Relaxed crystal structures

Cu3TiTe2S2 (Cmm2), relaxed in r2SCAN:
{"group": "Cmm2", "cell": {"a": 8.06, "b": 7.927, "c": 5.727}, "sites": [["Cu", "2a", 0, 0, 0], ["Cu", "4c", 0.25, 0.25, 0.4543], ["Ti", "2a", 0, 0, 0.489], ["Te", "4d", 0.2673, 0, 0.7516], ["S", "4e", 0, 0.2288, 0.2519]]}

CuS (P-3m1), relaxed in r2SCAN:
{"group": "P-3m1", "cell": {"a": 3.723, "c": 11.208}, "sites": [["Cu", "2d", "1/3", "2/3", 0.1581], ["Cu", "2d", "2/3", "1/3", 0.4177], ["S", "2d", "1/3", "2/3", 0.36], ["S", "2c", 0, 0, 0.094]]}

CuS (Amm2), relaxed in PBEsol:
{"group": "Amm2", "cell": {"a": 8.05, "b": 3.688, "c": 6.56}, "sites": [["Cu", "2b", 0.5, 0, 0.636], ["Cu", "4c", 0.2193, 0, 0.3833], ["S", "2b", 0.5, 0, 0.3088], ["S", "4c", 0.1316, 0, 0.051]]}

CuS (R3m), relaxed in PBEsol:
{"group": "R3m", "cell": {"a": 3.726, "c": 24.362}, "sites": [["Cu", "3a", 0, 0, 0.1506], ["Cu", "3a", 0, 0, 0.3751], ["Cu", "3a", 0, 0, 0.5646], ["S", "3a", 0, 0, 0.0145], ["S", "3a", 0, 0, 0.4695], ["S", "3a", 0, 0, 0.9278]]}

Cu3TeS2 (P3m1), relaxed in r2SCAN:
{"group": "P3m1", "cell": {"a": 3.838, "c": 8.741}, "sites": [["Cu", "1c", "2/3", "1/3", 0.3855], ["Cu", "1b", "1/3", "2/3", 0.2131], ["Cu", "1b", "1/3", "2/3", 0.8196], ["Te", "1b", "1/3", "2/3", 0.5203], ["S", "1a", 0, 0, 0.1323], ["S", "1a", 0, 0, 0.8822]]}

CuS (Amm2), relaxed in r2SCAN:
{"group": "Amm2", "cell": {"a": 8.173, "b": 3.762, "c": 6.557}, "sites": [["Cu", "2b", 0.5, 0, 0.636], ["Cu", "4c", 0.2177, 0, 0.3784], ["S", "2b", 0.5, 0, 0.3062], ["S", "4c", 0.1307, 0, 0.7068]]}

CuS (Cm), relaxed in r2SCAN:
{"group": "Cm", "cell": {"a": 6.558, "b": 3.758, "c": 8.428, "beta": 104.35}, "sites": [["Cu", "2a", 0.004, 0, 0.012], ["Cu", "2a", 0.1795, 0, 0.7187], ["Cu", "2a", 0.376, 0, 0.2878], ["S", "2a", 0.3317, 0, 0.0033], ["S", "2a", 0.823, 0, 0.6333], ["S", "2a", 0.7379, 0, 0.3746]]}

Cu3Te2S (Amm2), relaxed in PBEsol:
{"group": "Amm2", "cell": {"a": 8.932, "b": 3.893, "c": 7.183}, "sites": [["Cu", "2b", 0.5, 0, 0.636], ["Cu", "4c", 0.2626, 0, 0.4163], ["S", "2b", 0.5, 0, 0.3128], ["Te", "4c", 0.1552, 0, 0.0899]]}
